Relaxed structures from a DFT study of Ta(NMe2)5 adsorbed on β-Si3N4(0001) with 6.0 OH and 6.0 NH per nm²

They can include metastable forms and reference structures, such as a clean host or a free molecule. Learned potentials proposed many of the starting structures, and made any amorphous part.

A slab (C10H66N65O9Si45Ta), relaxed in r2SCAN+rVV10 with the first 60 atoms held:
196
Lattice="13.1581 0 0 -6.5791 11.3953 0 0 0 32" pbc="T T F"
H 10.907 0.976 5
H 6.859 1.361 5
H 1.971 1.461 5
H 4.328 4.775 5
H 0.28 5.159 5
H 8.55 5.26 5
H -2.251 8.573 5
H 6.859 8.957 5
H 1.971 9.058 5
H 4.546 1.866 5.36
H -0.657 2.727 5.36
H 9.268 3.005 5.359
H -2.033 5.664 5.36
H 5.922 6.525 5.36
H 2.689 6.803 5.359
H 4.546 9.463 5.36
H -0.657 10.323 5.36
H -3.89 10.602 5.359
N 8.772 0 6.197
Si 10.487 0.212 6.197
Si 7.731 1.379 6.197
Si 1.52 2.207 6.197
N -0.203 2.392 6.197
N 4.609 2.426 6.197
N 8.752 2.779 6.197
N 2.193 3.798 6.197
Si 3.908 4.011 6.197
Si 1.152 5.177 6.197
Si 8.099 6.006 6.197
N -1.97 6.225 6.197
N 6.376 6.191 6.197
N 2.173 6.577 6.197
N -4.386 7.597 6.197
Si -2.672 7.809 6.197
Si 7.731 8.975 6.197
Si 1.52 9.804 6.197
N -0.203 9.989 6.197
N 4.609 10.023 6.197
N -4.406 10.375 6.197
N 4.386 0 7.649
N 10.985 1.02 7.649
N 1.97 1.372 7.649
N 6.782 1.406 7.649
Si 5.059 1.591 7.649
Si -1.152 2.42 7.649
Si 9.251 3.586 7.649
N -2.193 3.799 7.649
N 4.406 4.818 7.649
N 0.203 5.205 7.649
N 8.549 5.171 7.649
Si -1.52 5.389 7.649
Si 5.427 6.218 7.649
Si 2.672 7.384 7.649
N 4.386 7.597 7.649
N -2.173 8.617 7.649
N 1.97 8.969 7.649
N 6.782 9.003 7.649
Si 5.059 9.188 7.649
Si -1.152 10.017 7.649
Si -3.908 11.183 7.649
N 8.773 0 9.122
Si 10.494 0.198 9.098
Si 7.74 1.391 9.096
Si 1.511 2.211 9.105
N -0.218 2.396 9.101
N 4.615 2.413 9.098
N 8.769 2.789 9.099
N 2.193 3.804 9.119
Si 3.913 3.998 9.096
Si 1.159 5.191 9.097
Si 8.085 6.006 9.099
N -1.968 6.206 9.098
N 6.359 6.191 9.099
N 2.184 6.592 9.1
N -4.384 7.594 9.118
Si -2.665 7.797 9.102
Si 7.738 8.982 9.097
Si 1.5 9.806 9.098
N -0.224 9.995 9.102
N 4.613 10.005 9.1
N -4.399 10.389 9.101
N 6.799 1.431 10.546
N 4.414 4.796 10.546
N 0.215 5.233 10.546
N 6.791 8.978 10.539
N 11.001 0.991 10.55
N 1.963 1.397 10.56
Si 5.075 1.589 10.56
Si -1.155 2.401 10.567
Si 9.249 3.601 10.562
N 8.519 5.167 10.551
Si -1.507 5.388 10.561
Si 5.413 6.206 10.559
Si 2.661 7.406 10.562
N -2.167 8.592 10.555
N 1.937 8.974 10.551
Si 5.081 9.176 10.558
Si -1.176 10.007 10.566
Si -3.925 11.204 10.569
N 4.381 0.008 10.655
N -2.188 3.794 10.666
N 4.38 7.594 10.661
N -4.448 10.323 11.923
Si 10.472 0.212 12.012
Si 7.735 1.353 12.006
Si 1.552 2.207 12.042
N -0.16 2.416 11.983
N 4.571 2.45 11.972
N 8.764 2.727 11.969
Si 3.885 4.025 12.009
Si 1.147 5.168 12.009
Si 8.111 6.008 12.018
N -2.028 6.243 11.963
N 6.404 6.213 11.974
N 2.174 6.543 11.974
Si -2.7 7.834 12.031
Si 7.728 8.953 12.012
Si 1.528 9.813 12.018
N -0.173 10.021 11.97
N 4.569 10.032 11.966
N 2.195 11.39 12.149
N 2.187 3.815 12.152
N 8.763 7.587 12.152
H 4.075 1.825 12.611
H 9.54 2.625 12.624
H -0.461 3.154 12.62
H -2.504 5.621 12.617
H 2.955 6.435 12.621
H 6.116 6.952 12.617
H 4.103 9.409 12.625
H -0.489 10.726 12.636
H -4.132 10.724 12.799
H 11.852 1.42 13.169
H 6.003 1.945 13.186
H 8.446 4.213 13.218
H 5.272 5.242 13.168
H -0.603 5.772 13.164
H 1.868 8.026 13.222
H 6.028 9.568 13.232
O 10.947 1.085 13.309
O 2.139 1.346 13.279
O 6.743 1.321 13.301
O 4.363 4.91 13.3
O 0.141 5.154 13.299
O 8.621 5.164 13.321
O 6.748 8.922 13.322
H -1.299 8.978 13.252
O 2.045 8.977 13.323
O -2.202 8.639 13.355
H 2.021 1.573 14.293
H 3.443 0.102 14.725
H -0.187 1.978 14.766
H 6.058 3.792 14.928
H -1.391 11.326 14.967
H 0.687 3.479 15.115
H -5.859 11.276 15.195
H 5.771 2.108 15.401
H 3.202 5.175 15.393
C 0.423 2.502 15.513
H 1.466 5.522 15.456
C -2.372 11.269 15.463
N 1.616 1.704 15.816
C 5.944 3.109 15.781
H -2.503 10.224 15.777
C 1.15 0.336 16.097
C 2.37 5.383 16.063
H 6.901 3.114 16.322
H -0.22 2.637 16.391
H 5.332 5.584 16.366
H -4.62 11.095 16.445
N 4.147 0.784 16.588
N 4.857 3.537 16.644
H 2.559 6.335 16.58
H 0.362 0.344 16.862
H 6.21 0.502 17.002
Ta 3.163 2.519 17.033
N 2.192 4.303 17.02
H 0.142 4.794 17.25
C 5.179 4.853 17.173
C 5.235 0.459 17.506
H 6.114 4.808 17.747
H 4.39 5.224 17.824
C 1.036 4.595 17.855
H -1.464 10.834 17.896
H 5.265 1.147 18.352
H 0.817 3.77 18.532
H 1.22 5.498 18.455
H 2.427 0.18 18.731
N 2.894 2.217 18.965
C 2.573 0.915 19.522
H 3.343 4.176 19.573
C 3.138 3.198 20.006
H 1.654 0.965 20.121
H 3.378 0.557 20.178
H 3.996 2.906 20.627
H 2.266 3.291 20.667

A slab (C10H66N65O9Si45Ta), relaxed in r2SCAN+rVV10 with the first 60 atoms held:
196
Lattice="13.1581 0 0 -6.5791 11.3953 0 0 0 32" pbc="T T F"
H 10.907 0.976 5
H 6.859 1.361 5
H 1.971 1.461 5
H 4.328 4.775 5
H 0.28 5.159 5
H 8.55 5.26 5
H -2.251 8.573 5
H 6.859 8.957 5
H 1.971 9.058 5
H 4.546 1.866 5.36
H -0.657 2.727 5.36
H 9.268 3.005 5.359
H -2.033 5.664 5.36
H 5.922 6.525 5.36
H 2.689 6.803 5.359
H 4.546 9.463 5.36
H -0.657 10.323 5.36
H -3.89 10.602 5.359
N 8.772 0 6.197
Si 10.487 0.212 6.197
Si 7.731 1.379 6.197
Si 1.52 2.207 6.197
N -0.203 2.392 6.197
N 4.609 2.426 6.197
N 8.752 2.779 6.197
N 2.193 3.798 6.197
Si 3.908 4.011 6.197
Si 1.152 5.177 6.197
Si 8.099 6.006 6.197
N -1.97 6.225 6.197
N 6.376 6.191 6.197
N 2.173 6.577 6.197
N -4.386 7.597 6.197
Si -2.672 7.809 6.197
Si 7.731 8.975 6.197
Si 1.52 9.804 6.197
N -0.203 9.989 6.197
N 4.609 10.023 6.197
N -4.406 10.375 6.197
N 4.386 0 7.649
N 10.985 1.02 7.649
N 1.97 1.372 7.649
N 6.782 1.406 7.649
Si 5.059 1.591 7.649
Si -1.152 2.42 7.649
Si 9.251 3.586 7.649
N -2.193 3.799 7.649
N 4.406 4.818 7.649
N 0.203 5.205 7.649
N 8.549 5.171 7.649
Si -1.52 5.389 7.649
Si 5.427 6.218 7.649
Si 2.672 7.384 7.649
N 4.386 7.597 7.649
N -2.173 8.617 7.649
N 1.97 8.969 7.649
N 6.782 9.003 7.649
Si 5.059 9.188 7.649
Si -1.152 10.017 7.649
Si -3.908 11.183 7.649
N 8.771 0.001 9.13
Si 10.494 0.2 9.101
Si 7.738 1.393 9.099
Si 1.512 2.21 9.108
N -0.218 2.396 9.101
N 4.618 2.415 9.096
N 8.769 2.79 9.1
N 2.194 3.805 9.114
Si 3.913 3.998 9.095
Si 1.16 5.189 9.095
Si 8.085 6.006 9.099
N -1.968 6.206 9.098
N 6.359 6.191 9.098
N 2.181 6.594 9.1
N -4.384 7.592 9.122
Si -2.666 7.797 9.101
Si 7.738 8.982 9.097
Si 1.501 9.807 9.098
N -0.223 9.992 9.101
N 4.611 10.005 9.1
N -4.394 10.381 9.097
N 1.962 1.394 10.55
N 4.421 4.792 10.547
N 0.217 5.23 10.546
N 6.789 8.971 10.539
N 4.383 0.006 10.636
N 11 0.991 10.556
N 6.799 1.439 10.553
Si 5.069 1.586 10.558
Si -1.144 2.398 10.573
Si 9.255 3.603 10.56
N 8.519 5.169 10.553
Si -1.504 5.384 10.559
Si 5.412 6.206 10.557
Si 2.657 7.405 10.562
N -2.167 8.592 10.558
N 1.935 8.977 10.556
Si 5.08 9.174 10.555
Si -1.18 10.01 10.56
Si -3.928 11.207 10.563
N -2.183 3.791 10.665
N 4.376 7.592 10.662
N -4.447 10.343 11.929
Si 10.473 0.215 12.019
Si 7.732 1.37 12.016
N -0.153 2.405 11.991
N 4.563 2.43 11.982
N 8.777 2.732 11.973
Si 3.883 4.012 12.004
Si 1.155 5.15 12.004
Si 8.112 6.018 12.017
N -2.031 6.235 11.959
N 6.403 6.221 11.975
N 2.172 6.539 11.975
Si -2.695 7.829 12.03
Si 7.735 8.974 12.011
Si 1.523 9.821 12.019
N -0.18 10.032 11.969
N 4.557 10.027 11.964
Si 1.572 2.162 12.082
N 2.191 3.801 12.136
N 8.769 0.005 12.174
N 8.765 7.599 12.164
H 3.984 1.813 12.572
H 9.563 2.618 12.614
H -0.446 3.154 12.618
H -2.503 5.611 12.613
H 2.96 6.424 12.613
H 6.119 6.973 12.604
H 4.085 9.401 12.616
H -0.499 10.749 12.62
H -4.35 10.949 12.753
H 11.875 1.422 13.146
H 5.939 1.942 13.095
H 5.276 5.245 13.138
H 8.46 4.21 13.184
H -0.583 5.755 13.181
H 1.866 8.016 13.187
H -1.264 8.974 13.19
H 6.006 9.576 13.189
O 10.974 1.077 13.315
O 2.151 1.332 13.3
O 6.724 1.387 13.304
O 4.376 4.895 13.297
O 0.16 5.136 13.308
O 8.613 5.164 13.32
O 6.738 8.946 13.312
O 2.023 8.969 13.323
O -2.149 8.604 13.356
H -4.023 9.529 14.818
H -4.894 11.064 14.806
H 2.193 1.578 14.874
H 0.04 10.845 14.877
H 1.404 3.706 14.957
H 3.163 3.7 15.123
H -1.619 10.252 15.097
H 6.106 2.49 15.431
H 5.361 4.098 15.435
C -4.545 10.26 15.447
C 2.232 3.428 15.612
C -0.703 10.525 15.615
H 0.075 1.977 15.765
N 2.191 1.968 15.87
H -5.416 9.745 15.874
C 5.773 3.305 16.07
H -0.301 9.637 16.12
H 7.624 0.908 16.393
C 0.865 1.663 16.455
H 2.135 3.974 16.549
N -3.66 10.741 16.495
N 5.64 0.209 16.567
H 6.649 3.724 16.585
H -2.763 8.827 16.63
H 0.761 0.6 16.651
Ta 3.896 1.027 17.037
N 4.787 2.844 17.041
C 6.909 0.601 17.166
H 4.066 4.825 17.275
C -3.22 9.582 17.279
H 0.746 2.215 17.39
H 0.771 11.146 17.703
H -4.081 9.118 17.777
H 6.779 1.425 17.865
C 4.387 3.966 17.876
H -2.491 9.861 18.044
H 5.24 4.304 18.483
H 3.576 3.691 18.551
H -4.838 11.352 18.848
N 3.555 1.018 18.982
H 5.323 2.013 19.536
C 2.434 0.325 19.602
C 4.492 1.482 19.994
H -3.8 10.869 20.203
H 1.892 1.005 20.27
H 4.892 0.637 20.57
H 3.994 2.159 20.7

A slab (C10H66N65O9Si45Ta), relaxed in r2SCAN+rVV10 with the first 60 atoms held:
196
Lattice="13.1581 0 0 -6.5791 11.3953 0 0 0 32" pbc="T T F"
H 10.907 0.976 5
H 6.859 1.361 5
H 1.971 1.461 5
H 4.328 4.775 5
H 0.28 5.159 5
H 8.55 5.26 5
H -2.251 8.573 5
H 6.859 8.957 5
H 1.971 9.058 5
H 4.546 1.866 5.36
H -0.657 2.727 5.36
H 9.268 3.005 5.359
H -2.033 5.664 5.36
H 5.922 6.525 5.36
H 2.689 6.803 5.359
H 4.546 9.463 5.36
H -0.657 10.323 5.36
H -3.89 10.602 5.359
N 8.772 0 6.197
Si 10.487 0.212 6.197
Si 7.731 1.379 6.197
Si 1.52 2.207 6.197
N -0.203 2.392 6.197
N 4.609 2.426 6.197
N 8.752 2.779 6.197
N 2.193 3.798 6.197
Si 3.908 4.011 6.197
Si 1.152 5.177 6.197
Si 8.099 6.006 6.197
N -1.97 6.225 6.197
N 6.376 6.191 6.197
N 2.173 6.577 6.197
N -4.386 7.597 6.197
Si -2.672 7.809 6.197
Si 7.731 8.975 6.197
Si 1.52 9.804 6.197
N -0.203 9.989 6.197
N 4.609 10.023 6.197
N -4.406 10.375 6.197
N 4.386 0 7.649
N 10.985 1.02 7.649
N 1.97 1.372 7.649
N 6.782 1.406 7.649
Si 5.059 1.591 7.649
Si -1.152 2.42 7.649
Si 9.251 3.586 7.649
N -2.193 3.799 7.649
N 4.406 4.818 7.649
N 0.203 5.205 7.649
N 8.549 5.171 7.649
Si -1.52 5.389 7.649
Si 5.427 6.218 7.649
Si 2.672 7.384 7.649
N 4.386 7.597 7.649
N -2.173 8.617 7.649
N 1.97 8.969 7.649
N 6.782 9.003 7.649
Si 5.059 9.188 7.649
Si -1.152 10.017 7.649
Si -3.908 11.183 7.649
N 8.771 -0.001 9.117
Si 10.492 0.198 9.097
Si 7.74 1.39 9.098
Si 1.505 2.209 9.098
N -0.22 2.397 9.099
N 4.614 2.409 9.101
N 8.765 2.791 9.098
N 2.193 3.798 9.12
Si 3.913 3.997 9.099
Si 1.162 5.189 9.098
Si 8.083 6.008 9.098
N -1.966 6.207 9.099
N 6.357 6.196 9.101
N 2.187 6.59 9.101
N -4.386 7.597 9.12
Si -2.665 7.795 9.098
Si 7.74 8.988 9.098
Si 1.504 9.806 9.098
N -0.222 9.994 9.102
N 4.614 10.005 9.101
N -4.392 10.388 9.101
N 10.994 0.994 10.545
N 1.942 1.375 10.548
N 6.8 1.429 10.549
N 0.221 5.226 10.549
N 8.521 5.174 10.549
Si 5.079 1.589 10.566
Si -1.165 2.404 10.562
Si 9.245 3.606 10.56
N 4.413 4.795 10.55
Si -1.5 5.382 10.56
Si 5.413 6.204 10.565
Si 2.664 7.403 10.566
N -2.162 8.589 10.551
N 1.94 8.973 10.551
N 6.801 9.025 10.551
Si 5.08 9.187 10.567
Si -1.166 10.002 10.566
Si -3.914 11.201 10.566
N 4.386 0.001 10.664
N -2.193 3.797 10.656
N 4.385 7.599 10.667
Si 10.466 0.227 12.012
Si 7.736 1.364 12.013
Si 1.532 2.215 12.015
N -0.169 2.418 11.965
N 4.57 2.448 11.968
N 8.762 2.737 11.964
Si 3.889 4.02 12.018
Si 1.15 5.156 12.017
Si 8.115 6.013 12.017
N -2.015 6.233 11.965
N 6.411 6.216 11.971
N 2.176 6.531 11.971
Si -2.687 7.81 12.014
Si 7.734 8.953 12.018
Si 1.534 9.816 12.017
N -0.171 10.017 11.975
N 4.573 10.048 11.974
N -4.398 10.327 11.972
N 8.771 0 12.132
N 2.191 3.796 12.146
N -4.385 7.593 12.146
H 4.128 1.825 12.644
H 9.531 2.645 12.628
H -0.482 3.118 12.638
H -2.478 5.612 12.628
H 2.944 6.442 12.637
H 6.106 6.926 12.635
H 4.106 9.429 12.637
H -3.633 10.252 12.644
H -0.481 10.723 12.643
H 1.855 0.428 13.244
H -0.559 5.758 13.248
H 6.024 9.557 13.245
O 10.894 1.111 13.314
O 6.786 1.326 13.334
O 2.044 1.378 13.315
H 11.825 1.381 13.298
H 6.056 1.962 13.306
H 8.448 4.235 13.252
O 4.34 4.889 13.324
O 0.168 5.119 13.32
H 5.26 5.194 13.26
O 8.639 5.184 13.322
H 1.867 8.043 13.259
O -2.22 8.657 13.325
O 6.746 8.911 13.316
H -1.309 8.986 13.253
O 2.062 8.991 13.322
H 4.389 0.426 14.129
H -2.795 10.416 15.018
C -2.135 11.278 15.091
H 6.034 11.269 15.051
H 3.081 2.853 15.163
H -1.097 10.918 15.18
H 0.234 1.452 15.309
H 1.524 3.677 15.269
H 5.161 2.421 15.522
H -3.995 8.484 15.51
C -0.325 0.653 15.803
C 2.4 3.349 15.848
H 7.64 9.314 15.851
H 11.859 1.05 16.124
N 4.075 0.719 16.201
H 2.885 4.261 16.229
C -4.635 8.881 16.314
C 5.047 1.772 16.406
H 6.039 1.346 16.616
H -2.047 8.952 16.765
N 0.428 0.118 16.91
N 2.016 2.46 16.922
H 8.213 8.017 16.922
H 5.814 9.757 17.024
H 0.077 3.299 17.111
N -3.931 9.865 17.108
H 4.759 2.412 17.24
Ta 2.379 0.487 17.3
C -2.684 9.296 17.593
C 0.971 3.087 17.717
C 6.212 10.563 17.66
H 1.317 4.045 18.131
H 5.349 11.064 18.122
H -2.877 8.423 18.234
H -2.118 10.026 18.174
H 0.669 2.447 18.548
H 6.801 10.099 18.451
N 2.733 0.63 19.249
H 3.345 2.64 19.198
H -4.376 10.044 19.712
C 3.239 1.822 19.908
C -4.042 10.953 20.21
H 4.218 1.629 20.369
H 2.559 2.146 20.708
H -3.108 10.729 20.743
H -4.791 11.233 20.964

A slab (C10H66N65O9Si45Ta), relaxed in r2SCAN+rVV10 with the first 60 atoms held:
196
Lattice="13.1581 0 0 -6.5791 11.3953 0 0 0 32" pbc="T T F"
H 10.907 0.976 5
H 6.859 1.361 5
H 1.971 1.461 5
H 4.328 4.775 5
H 0.28 5.159 5
H 8.55 5.26 5
H -2.251 8.573 5
H 6.859 8.957 5
H 1.971 9.058 5
H 4.546 1.866 5.36
H -0.657 2.727 5.36
H 9.268 3.005 5.359
H -2.033 5.664 5.36
H 5.922 6.525 5.36
H 2.689 6.803 5.359
H 4.546 9.463 5.36
H -0.657 10.323 5.36
H -3.89 10.602 5.359
N 8.772 0 6.197
Si 10.487 0.212 6.197
Si 7.731 1.379 6.197
Si 1.52 2.207 6.197
N -0.203 2.392 6.197
N 4.609 2.426 6.197
N 8.752 2.779 6.197
N 2.193 3.798 6.197
Si 3.908 4.011 6.197
Si 1.152 5.177 6.197
Si 8.099 6.006 6.197
N -1.97 6.225 6.197
N 6.376 6.191 6.197
N 2.173 6.577 6.197
N -4.386 7.597 6.197
Si -2.672 7.809 6.197
Si 7.731 8.975 6.197
Si 1.52 9.804 6.197
N -0.203 9.989 6.197
N 4.609 10.023 6.197
N -4.406 10.375 6.197
N 4.386 0 7.649
N 10.985 1.02 7.649
N 1.97 1.372 7.649
N 6.782 1.406 7.649
Si 5.059 1.591 7.649
Si -1.152 2.42 7.649
Si 9.251 3.586 7.649
N -2.193 3.799 7.649
N 4.406 4.818 7.649
N 0.203 5.205 7.649
N 8.549 5.171 7.649
Si -1.52 5.389 7.649
Si 5.427 6.218 7.649
Si 2.672 7.384 7.649
N 4.386 7.597 7.649
N -2.173 8.617 7.649
N 1.97 8.969 7.649
N 6.782 9.003 7.649
Si 5.059 9.188 7.649
Si -1.152 10.017 7.649
Si -3.908 11.183 7.649
N 8.772 0 9.123
Si 10.493 0.199 9.097
Si 7.739 1.39 9.098
Si 1.511 2.212 9.104
N -0.218 2.395 9.104
N 4.614 2.412 9.096
N 8.769 2.788 9.099
N 2.193 3.804 9.118
Si 3.913 3.998 9.095
Si 1.16 5.191 9.096
Si 8.086 6.007 9.098
N -1.968 6.205 9.099
N 6.36 6.193 9.097
N 2.184 6.592 9.1
N -4.384 7.595 9.118
Si -2.665 7.797 9.102
Si 7.738 8.983 9.097
Si 1.5 9.807 9.098
N -0.225 9.995 9.103
N 4.613 10.005 9.099
N -4.401 10.39 9.101
N 10.998 0.993 10.549
N 6.796 1.431 10.549
N 4.416 4.798 10.541
N 0.217 5.232 10.546
N 8.522 5.167 10.548
N 6.79 8.981 10.538
N 1.962 1.397 10.56
Si 5.072 1.587 10.558
Si -1.153 2.4 10.572
Si 9.249 3.599 10.562
Si -1.506 5.387 10.562
Si 5.414 6.208 10.557
Si 2.661 7.407 10.562
N -2.165 8.591 10.555
N 1.936 8.975 10.552
Si 5.079 9.18 10.559
Si -1.178 10.007 10.567
Si -3.928 11.203 10.569
N 4.378 0.006 10.655
N -2.187 3.793 10.67
N 4.38 7.596 10.662
N -4.453 10.322 11.924
Si 10.46 0.217 12.008
Si 7.724 1.36 12.016
Si 1.556 2.209 12.042
N -0.158 2.412 11.993
N 4.568 2.45 11.965
N 8.76 2.729 11.969
Si 3.89 4.026 12.005
Si 1.15 5.168 12.007
Si 8.115 6.007 12.016
N -2.024 6.243 11.966
N 6.409 6.214 11.969
N 2.176 6.543 11.973
Si -2.698 7.833 12.031
Si 7.727 8.947 12.009
Si 1.523 9.814 12.018
N -0.178 10.02 11.972
N 4.564 10.038 11.967
N 2.191 3.816 12.149
N 8.765 7.585 12.149
N 2.184 11.394 12.149
H 4.077 1.827 12.609
H 9.537 2.623 12.623
H -0.459 3.154 12.627
H -2.505 5.621 12.617
H 2.957 6.436 12.621
H 6.121 6.952 12.614
H 4.096 9.414 12.624
H -0.492 10.723 12.64
H -4.09 10.689 12.796
H 5.295 5.238 13.144
H 11.835 1.419 13.178
H 5.998 1.959 13.211
H 8.452 4.213 13.215
H -0.606 5.76 13.155
H 1.872 8.029 13.227
H 6.019 9.544 13.232
O 10.921 1.104 13.299
O 6.74 1.338 13.319
O 2.16 1.353 13.274
O 4.387 4.908 13.288
O 0.142 5.146 13.295
O 8.628 5.164 13.318
O 6.742 8.899 13.315
H -1.304 8.976 13.261
O 2.046 8.981 13.323
O -2.21 8.642 13.355
H 1.905 1.447 14.269
H -6.232 11.314 14.452
H 3.857 1.717 14.934
H 1.886 6 14.994
H -0.519 1.334 15.084
H 4.869 3.151 15.17
H -4.009 10.79 15.21
C 0.181 0.545 15.339
H 11.263 3.01 15.34
H 3.142 4.805 15.33
H -0.706 4.328 15.41
C 4.396 2.299 15.679
N 1.451 1.107 15.806
C 2.439 5.489 15.794
C -1.335 3.677 16.014
H 5.209 1.675 16.079
H 6.291 11.301 16.098
C -4.249 11.366 16.116
H 2.999 6.259 16.344
H -2.084 4.289 16.536
H 0.042 6.297 16.467
H 3.263 0.296 16.569
N 3.511 2.756 16.73
N 1.518 4.791 16.674
H -4.745 10.672 16.807
H 11.17 1.369 17.009
N -0.535 2.913 16.956
Ta 1.495 2.819 17.059
H 4.764 4.413 17.155
C 0.592 5.754 17.249
C 11.754 2.004 17.688
C 4.286 3.566 17.665
H 1.143 6.503 17.835
H -0.133 5.27 17.9
H 5.084 2.966 18.125
H 11.032 2.571 18.294
H 12.329 1.357 18.351
H 3.658 3.966 18.462
H 3.114 1.048 18.847
N 1.516 2.409 18.993
H -0.053 3.696 19.532
C 2.48 1.507 19.604
C 0.693 3.055 19.998
H 1.967 0.71 20.157
H 3.124 2.043 20.315
H 0.17 2.31 20.613
H 1.306 3.668 20.673

A slab (C10H66N65O9Si45Ta), relaxed in r2SCAN+rVV10 with the first 60 atoms held:
196
Lattice="13.1581 0 0 -6.5791 11.3953 0 0 0 32" pbc="T T F"
H 10.907 0.976 5
H 6.859 1.361 5
H 1.971 1.461 5
H 4.328 4.775 5
H 0.28 5.159 5
H 8.55 5.26 5
H -2.251 8.573 5
H 6.859 8.957 5
H 1.971 9.058 5
H 4.546 1.866 5.36
H -0.657 2.727 5.36
H 9.268 3.005 5.359
H -2.033 5.664 5.36
H 5.922 6.525 5.36
H 2.689 6.803 5.359
H 4.546 9.463 5.36
H -0.657 10.323 5.36
H -3.89 10.602 5.359
N 8.772 0 6.197
Si 10.487 0.212 6.197
Si 7.731 1.379 6.197
Si 1.52 2.207 6.197
N -0.203 2.392 6.197
N 4.609 2.426 6.197
N 8.752 2.779 6.197
N 2.193 3.798 6.197
Si 3.908 4.011 6.197
Si 1.152 5.177 6.197
Si 8.099 6.006 6.197
N -1.97 6.225 6.197
N 6.376 6.191 6.197
N 2.173 6.577 6.197
N -4.386 7.597 6.197
Si -2.672 7.809 6.197
Si 7.731 8.975 6.197
Si 1.52 9.804 6.197
N -0.203 9.989 6.197
N 4.609 10.023 6.197
N -4.406 10.375 6.197
N 4.386 0 7.649
N 10.985 1.02 7.649
N 1.97 1.372 7.649
N 6.782 1.406 7.649
Si 5.059 1.591 7.649
Si -1.152 2.42 7.649
Si 9.251 3.586 7.649
N -2.193 3.799 7.649
N 4.406 4.818 7.649
N 0.203 5.205 7.649
N 8.549 5.171 7.649
Si -1.52 5.389 7.649
Si 5.427 6.218 7.649
Si 2.672 7.384 7.649
N 4.386 7.597 7.649
N -2.173 8.617 7.649
N 1.97 8.969 7.649
N 6.782 9.003 7.649
Si 5.059 9.188 7.649
Si -1.152 10.017 7.649
Si -3.908 11.183 7.649
N 8.771 0.001 9.129
Si 10.494 0.198 9.098
Si 7.737 1.393 9.1
Si 1.512 2.211 9.107
N -0.217 2.399 9.098
N 4.618 2.415 9.097
N 8.767 2.791 9.1
N 2.195 3.805 9.114
Si 3.914 3.998 9.096
Si 1.16 5.188 9.097
Si 8.084 6.006 9.098
N -1.967 6.207 9.097
N 6.358 6.191 9.099
N 2.182 6.593 9.101
N -4.384 7.593 9.122
Si -2.666 7.797 9.101
Si 7.738 8.982 9.098
Si 1.501 9.807 9.098
N -0.222 9.993 9.101
N 4.612 10.004 9.101
N -4.393 10.381 9.1
N 1.959 1.395 10.549
N 4.421 4.792 10.549
N 0.217 5.229 10.548
N 6.791 8.971 10.542
N 4.383 0.007 10.638
N 11.003 0.991 10.551
N 6.798 1.438 10.555
Si 5.069 1.588 10.56
Si -1.149 2.402 10.566
Si 9.25 3.603 10.561
N 8.519 5.171 10.553
Si -1.504 5.382 10.556
Si 5.414 6.205 10.559
Si 2.658 7.404 10.563
N -2.165 8.594 10.557
N 1.937 8.976 10.556
Si 5.081 9.173 10.557
Si -1.178 10.012 10.56
Si -3.928 11.208 10.567
N -2.188 3.791 10.66
N 4.377 7.592 10.664
N -4.449 10.354 11.942
Si 10.473 0.217 12.012
Si 7.729 1.367 12.02
N -0.162 2.417 11.987
N 4.559 2.43 11.983
N 8.77 2.734 11.974
Si 3.883 4.014 12.008
Si 1.154 5.152 12.009
Si 8.117 6.023 12.015
N -2.033 6.23 11.954
N 6.409 6.224 11.973
N 2.173 6.54 11.976
Si -2.685 7.825 12.028
Si 7.741 8.978 12.013
Si 1.526 9.821 12.018
N -0.177 10.033 11.97
N 4.562 10.03 11.969
Si 1.564 2.168 12.077
N 2.19 3.803 12.142
N 8.772 0.005 12.169
N -4.386 7.605 12.164
H 3.984 1.813 12.574
H 9.554 2.623 12.617
H -0.44 3.187 12.596
H -2.504 5.607 12.609
H 2.961 6.422 12.613
H 6.118 6.967 12.609
H 4.08 9.404 12.614
H -0.485 10.758 12.618
H -4.447 11.012 12.739
H 11.866 1.475 13.077
H 5.948 1.936 13.12
H 8.458 4.222 13.195
H 5.278 5.236 13.154
H -0.583 5.757 13.185
H 1.873 8.016 13.185
H -1.241 8.968 13.171
H 6.009 9.569 13.19
O 10.983 1.097 13.293
O 2.123 1.326 13.293
O 6.723 1.364 13.309
O 4.374 4.898 13.299
O 0.158 5.136 13.312
O 8.622 5.174 13.319
O 2.031 8.969 13.32
O 6.752 8.953 13.322
O -2.119 8.587 13.351
H -2.637 11.045 14.031
H 1.551 1.279 14.808
H 12.607 0.173 14.896
H -0.404 2.537 15.041
H 3.122 2.732 14.962
C -2.236 11.267 15.022
H 4.541 0.945 15.079
H -1.275 10.75 15.139
H -3.849 9.072 15.18
H -5.781 10.545 15.412
H 4.634 3.421 15.586
C 0.212 0.032 15.667
N 1.092 1.213 15.758
C 3.561 3.305 15.782
H 3.118 4.307 15.757
C 0.272 2.428 15.895
H 0.907 3.309 15.948
C -3.404 9.426 16.114
N -3.161 10.854 16.07
H -2.466 8.876 16.255
H 6.288 11.266 16.623
H -0.339 2.368 16.797
H -4.08 9.18 16.937
N 3.33 2.67 17.074
Ta 2.767 0.805 17.313
H -1.059 10.821 17.404
H 4.958 3.559 18.092
C 3.868 3.459 18.168
H 3.435 4.467 18.152
C -1.169 11.063 18.458
N 1.312 0.604 18.64
N 4.108 0.255 18.732
H 6.222 0.355 18.735
H 0.898 2.655 18.825
H -4.986 9.925 18.801
H -1.024 10.143 19.042
H -0.492 1.597 19.112
H 3.635 3.008 19.134
H 6.509 10.465 19.078
C -5.593 10.722 19.235
C 0.592 1.701 19.255
C 4.001 0.527 20.151
H 0.775 1.735 20.339
H -5.407 10.728 20.318
H 3.024 0.941 20.401
H 4.766 1.245 20.481
H -2.43 11.006 20.74
